Relaxed surfaces of LuLaP2O8 (I-4m2)

Miller indices refer to the conventional cell with roughly a = 7.0 Å, c = 6.1 Å. A slab's termination, or an adsorbate's site, needn't be the most stable one. Unless it was free, the lattice is the bulk crystal's, which may come from another functional.

A (100) slab (3 La, 3 Lu, 24 O and 6 P atoms), relaxed in r2SCAN:
36
Lattice="6.1315 0 0 0 7.0383 0 0 0 25.1729" pbc="T T F"
O 1.069 3.519 7.869
O 0.681 0 7.956
O 5.072 2.355 8.875
P 6.105 3.519 8.921
O 5.072 4.683 8.875
La 4.702 0 9.049
P 1.588 0 9.161
O 2.534 1.238 9.174
Lu 2.936 3.519 9.198
O 2.534 5.8 9.174
O 0.825 3.519 10.238
O 0.65 0 10.413
O 3.625 3.519 11.342
O 4.099 0 11.401
Lu 0.019 0 12.586
P 3.108 0 12.586
O 2.126 1.19 12.586
O 5.465 2.274 12.586
La 1.458 3.519 12.586
P 4.552 3.519 12.586
O 5.465 4.764 12.586
O 2.126 5.848 12.586
O 4.099 0 13.772
O 3.625 3.519 13.831
O 0.65 0 14.76
O 0.825 3.519 14.935
P 1.588 0 16.012
O 2.534 1.238 15.999
Lu 2.936 3.519 15.975
O 2.534 5.8 15.999
La 4.702 0 16.124
O 5.072 2.355 16.298
P 6.105 3.519 16.251
O 5.072 4.683 16.298
O 0.681 0 17.217
O 1.069 3.519 17.304

A (310) slab (5 La, 5 Lu, 40 O and 10 P atoms), relaxed in r2SCAN with the first 24 atoms held:
60
Lattice="6.1315 0 0 -3.0657 11.1285 0 0 0 27.9584" pbc="T T F"
O 2.451 4.522 11.884
P 1.533 3.339 12.278
La 4.599 3.339 12.278
O 0.988 7.05 12.285
O -2.078 10.755 12.271
O 2.451 2.155 12.672
O 5.143 1.119 13.018
O 3.68 7.396 13.32
P 0 0 13.391
Lu 3.066 0 13.391
O 0.614 3.733 13.461
O 2.078 10.009 13.764
O -0.614 8.973 14.109
O 0.988 0.373 14.51
O 4.054 4.078 14.497
P -1.533 7.79 14.504
La 1.533 7.79 14.504
O -0.614 6.607 14.898
O 2.078 5.571 15.243
O 3.68 0.718 15.546
Lu 0 4.451 15.617
P 3.066 4.451 15.617
O 3.68 8.184 15.687
O 2.078 3.332 15.99
O 4.288 1.991 7.816
O 2.012 3.235 8.419
P 3.142 2.27 8.802
O 0.775 9.622 8.991
Lu 0.071 2.138 9.105
O 2.228 1.029 9.182
O 5.69 0.064 9.742
O 4.028 2.7 10.039
O 1.112 6.305 10.03
La -1.329 10.001 10.028
P 1.67 10.014 10.137
O 2.627 8.854 10.537
O -0.969 7.737 10.689
O 0.618 2.92 11.101
P 0.063 6.638 11.073
Lu 3.006 6.714 11.263
O 0.731 10.419 11.32
O -0.962 5.525 11.431
O -0.535 2.282 16.326
P 4.63 1.121 16.717
O 4.058 4.833 16.736
O 0.776 8.553 16.729
La 1.616 1.12 16.787
O 2.5 11.059 17.091
O 0.538 5.147 17.682
Lu 2.865 8.88 17.73
O -1.129 10.052 17.683
O 3.729 1.522 17.862
P -0.091 8.928 17.98
O -1.128 7.82 18.366
O 2.384 6.785 18.471
P 1.467 5.574 18.881
La 4.534 5.561 18.937
O 0.985 9.269 18.995
O 2.45 4.477 19.269
O 0.488 5.901 19.999
